Relaxed surfaces of LiAu7 (I4/mmm)

Miller indices refer to the conventional cell with roughly a = 4.0 Å, c = 16.4 Å. A slab's termination, or an adsorbate's site, needn't be the most stable one. Unless it was free, the lattice is the bulk crystal's, which may come from another functional.

A (114) slab (35 Au and 5 Li atoms), relaxed in r2SCAN:
40
Lattice="5.6763 0 0 2.8381 10.1672 0 0 0 23.7281" pbc="T T F"
Li 5.67 0.113 6.991
Au 5.668 5.169 7.09
Au 2.831 0.056 7.151
Au 1.417 2.661 7.166
Au 4.241 2.667 7.166
Au 2.831 5.248 7.176
Au 4.279 7.756 7.151
Au 7.059 7.756 7.151
Li 5.671 8.63 9.414
Au 1.404 0.961 9.451
Au 4.26 0.96 9.45
Au 2.831 8.633 9.457
Au 2.833 3.544 9.578
Au 5.671 3.605 9.559
Au 4.244 6.147 9.59
Au 7.098 6.147 9.59
Au 5.676 1.897 11.839
Au 4.264 9.478 11.762
Au 7.088 9.481 11.762
Au 2.838 1.932 11.889
Li 2.838 6.998 11.864
Au 5.676 6.998 11.864
Au 1.412 4.518 11.967
Au 4.265 4.515 11.966
Au 5.682 0.286 14.15
Au 4.254 7.849 14.138
Au 7.109 7.849 14.138
Au 2.843 0.224 14.169
Au 1.434 2.868 14.277
Au 4.254 2.869 14.278
Au 2.845 5.363 14.271
Li 5.681 5.366 14.314
Au 1.421 1.168 16.562
Au 4.273 1.162 16.562
Au 5.683 3.773 16.577
Au 4.294 6.24 16.578
Au 7.073 6.241 16.577
Au 2.845 8.748 16.552
Au 5.684 8.827 16.638
Li 2.844 3.716 16.737

A (001) slab (14 Au and 2 Li atoms), relaxed in r2SCAN with the first 8 atoms held:
16
Lattice="4.0137 0 0 0 4.0137 0 0 0 28.9506" pbc="T T F"
Li 0 0 11.377
Au 2.007 2.007 11.377
Au 2.007 0 13.405
Au 0 2.007 13.405
Au 2.007 2.007 15.545
Au 0 0 15.644
Au 2.007 0 17.783
Au 0 2.007 17.783
Au 0 0 7.163
Au 2.007 2.007 7.236
Au 2.007 0 9.36
Au 0 2.007 9.36
Au 0 0 19.805
Li 2.007 2.007 19.834
Au 2.007 0 21.794
Au 0 2.007 21.794

A (116) slab (42 Au and 6 Li atoms), relaxed in r2SCAN with the first 19 atoms held:
48
Lattice="5.6763 0 0 0 11.9853 0 0 0 25.6834" pbc="T T F"
Au 2.838 4.907 10.584
Au 1.419 7.421 11.105
Au 4.257 7.421 11.105
Au 0 9.857 11.547
Li 2.838 9.857 11.547
Au 1.419 0.307 11.99
Au 4.257 0.307 11.99
Au 2.838 2.822 12.511
Au 0 2.891 12.581
Au 1.419 5.405 13.102
Au 4.257 5.405 13.102
Li 0 7.841 13.545
Au 2.838 7.841 13.545
Au 1.419 10.277 13.987
Au 4.257 10.277 13.987
Au 0 0.805 14.509
Au 2.838 0.875 14.578
Au 1.419 3.389 15.1
Au 4.257 3.389 15.1
Au 1.383 11.715 7.307
Au 4.293 11.715 7.307
Li 2.838 2.117 7.405
Au 0 2.124 7.533
Au 1.425 4.494 8.051
Au 4.251 4.494 8.051
Au 2.838 6.918 8.454
Au 0 6.965 8.534
Au 1.427 9.383 8.996
Au 4.25 9.383 8.996
Au 2.838 11.799 9.638
Li 0 11.901 9.577
Au 1.43 2.347 10.013
Au 4.247 2.347 10.013
Au 0 4.868 10.585
Au 0 5.814 15.543
Li 2.838 5.795 15.613
Au 1.409 8.291 15.916
Au 4.267 8.291 15.916
Au 2.838 10.811 16.661
Au 0 10.87 16.773
Au 1.41 1.323 17.075
Au 4.266 1.323 17.075
Au 2.838 3.724 17.578
Li 0 3.68 17.729
Au 1.438 6.066 18.011
Au 4.238 6.066 18.011
Au 0 8.502 18.338
Au 2.838 8.564 18.376

A (112) slab (56 Au and 8 Li atoms), relaxed in r2SCAN:
64
Lattice="5.6763 0 0 0 17.7996 0 0 0 24.9798" pbc="T T F"
Li 2.838 7.94 7.141
Au 0 7.78 7.501
Au 1.426 5.476 7.8
Au 4.25 5.476 7.8
Au 1.39 14.386 7.899
Au 4.286 14.386 7.899
Au 0 11.972 8.307
Au 0 3.084 8.356
Au 2.838 3.14 8.432
Au 2.838 12.011 8.411
Au 1.431 9.61 8.963
Au 4.245 9.61 8.963
Au 1.41 0.752 9.051
Au 4.267 0.752 9.051
Au 2.838 16.136 9.549
Li 0 16.109 9.568
Au 2.838 7.146 9.748
Li 0 7.053 9.904
Au 1.437 4.735 10.584
Au 4.239 4.735 10.584
Au 1.446 13.63 10.573
Au 4.231 13.63 10.573
Au 2.838 11.048 11.124
Au 0 11.136 11.139
Au 2.838 2.22 11.193
Au 0 2.282 11.194
Au 1.415 8.592 11.744
Au 4.261 8.592 11.744
Au 1.42 17.447 11.676
Au 4.256 17.447 11.676
Au 0 6.182 12.521
Li 2.838 6.171 12.528
Au 0 15.087 12.459
Li 2.838 15.098 12.452
Au 1.415 12.677 13.236
Au 4.261 12.677 13.236
Au 1.42 3.822 13.304
Au 4.256 3.822 13.304
Au 0 1.187 13.786
Au 2.838 1.249 13.787
Au 0 10.133 13.841
Au 2.838 10.221 13.855
Au 1.446 7.639 14.407
Au 4.231 7.639 14.407
Au 1.437 16.534 14.395
Au 4.239 16.534 14.395
Li 0 14.216 15.076
Au 2.838 14.123 15.232
Au 2.838 5.133 15.43
Li 0 5.16 15.412
Au 1.41 2.718 15.929
Au 4.267 2.718 15.929
Au 1.431 11.659 16.016
Au 4.245 11.659 16.016
Au 2.838 0.33 16.547
Au 0 0.385 16.623
Au 2.838 9.258 16.569
Au 0 9.297 16.673
Au 1.39 6.883 17.081
Au 4.286 6.883 17.081
Au 1.426 15.793 17.18
Au 4.25 15.793 17.18
Au 0 13.489 17.479
Li 2.838 13.329 17.839

A (116) slab (84 Au and 12 Li atoms), relaxed in r2SCAN:
96
Lattice="5.6763 0 0 0 23.9706 0 0 0 26.2747" pbc="T T F"
Au 0 9.275 7.322
Au 2.838 9.335 7.358
Au 1.402 11.762 7.699
Au 4.275 11.762 7.699
Au 1.383 23.69 7.865
Au 4.293 23.69 7.865
Li 2.838 2.1 7.962
Li 2.838 14.142 8.02
Au 0 2.107 8.093
Au 0 14.095 8.18
Au 1.427 4.472 8.6
Au 4.249 4.472 8.6
Au 1.422 16.495 8.694
Au 4.254 16.495 8.694
Au 2.838 6.914 8.829
Au 0 6.971 8.976
Au 2.838 18.92 9.06
Au 0 18.962 9.124
Au 1.428 21.377 9.559
Au 4.249 21.377 9.559
Au 1.433 9.427 9.786
Au 4.243 9.427 9.786
Li 0 11.954 10.092
Li 0 23.914 10.131
Au 2.838 11.928 10.161
Au 2.838 23.797 10.202
Au 1.433 2.376 10.578
Au 4.243 2.376 10.578
Au 1.432 14.378 10.647
Au 4.245 14.378 10.647
Au 0 4.942 11.104
Au 2.838 4.991 11.108
Au 0 16.879 11.231
Au 2.838 16.939 11.237
Au 1.412 7.42 11.716
Au 4.264 7.42 11.716
Au 1.417 19.438 11.715
Au 4.259 19.438 11.715
Au 0 9.883 12.138
Au 0 21.85 12.077
Li 2.838 21.819 12.119
Li 2.838 9.875 12.151
Au 1.409 0.307 12.545
Au 4.268 0.307 12.545
Au 1.412 12.315 12.589
Au 4.264 12.315 12.589
Au 0 2.896 13.088
Au 2.838 2.859 13.07
Au 0 14.839 13.205
Au 2.838 14.801 13.187
Au 1.426 5.383 13.685
Au 4.25 5.383 13.685
Au 1.429 17.391 13.73
Au 4.247 17.391 13.73
Li 0 7.822 14.124
Au 2.838 7.814 14.137
Li 0 19.849 14.156
Au 2.838 19.818 14.198
Au 1.426 10.278 14.559
Au 4.25 10.278 14.559
Au 1.421 22.23 14.56
Au 4.255 22.23 14.56
Au 0 0.759 15.038
Au 2.838 0.819 15.044
Au 0 12.707 15.167
Au 2.838 12.755 15.17
Au 1.407 3.32 15.627
Au 4.27 3.32 15.627
Au 1.405 15.322 15.697
Au 4.272 15.322 15.697
Au 0 5.77 16.114
Li 2.838 17.754 16.143
Au 0 17.871 16.073
Li 2.838 5.744 16.183
Au 1.405 8.27 16.489
Au 4.271 8.27 16.489
Au 1.411 20.291 16.715
Au 4.266 20.291 16.715
Au 0 22.748 17.215
Au 2.838 22.706 17.151
Au 2.838 10.727 17.299
Au 0 10.783 17.446
Au 1.416 1.203 17.581
Au 4.261 1.203 17.581
Au 1.411 13.225 17.675
Au 4.265 13.225 17.675
Au 2.838 3.602 18.095
Au 2.838 15.591 18.182
Li 0 3.555 18.255
Li 0 15.597 18.313
Au 1.455 17.978 18.41
Au 4.221 17.978 18.41
Au 1.436 5.935 18.576
Au 4.24 5.935 18.576
Au 0 8.363 18.917
Au 2.838 8.423 18.952
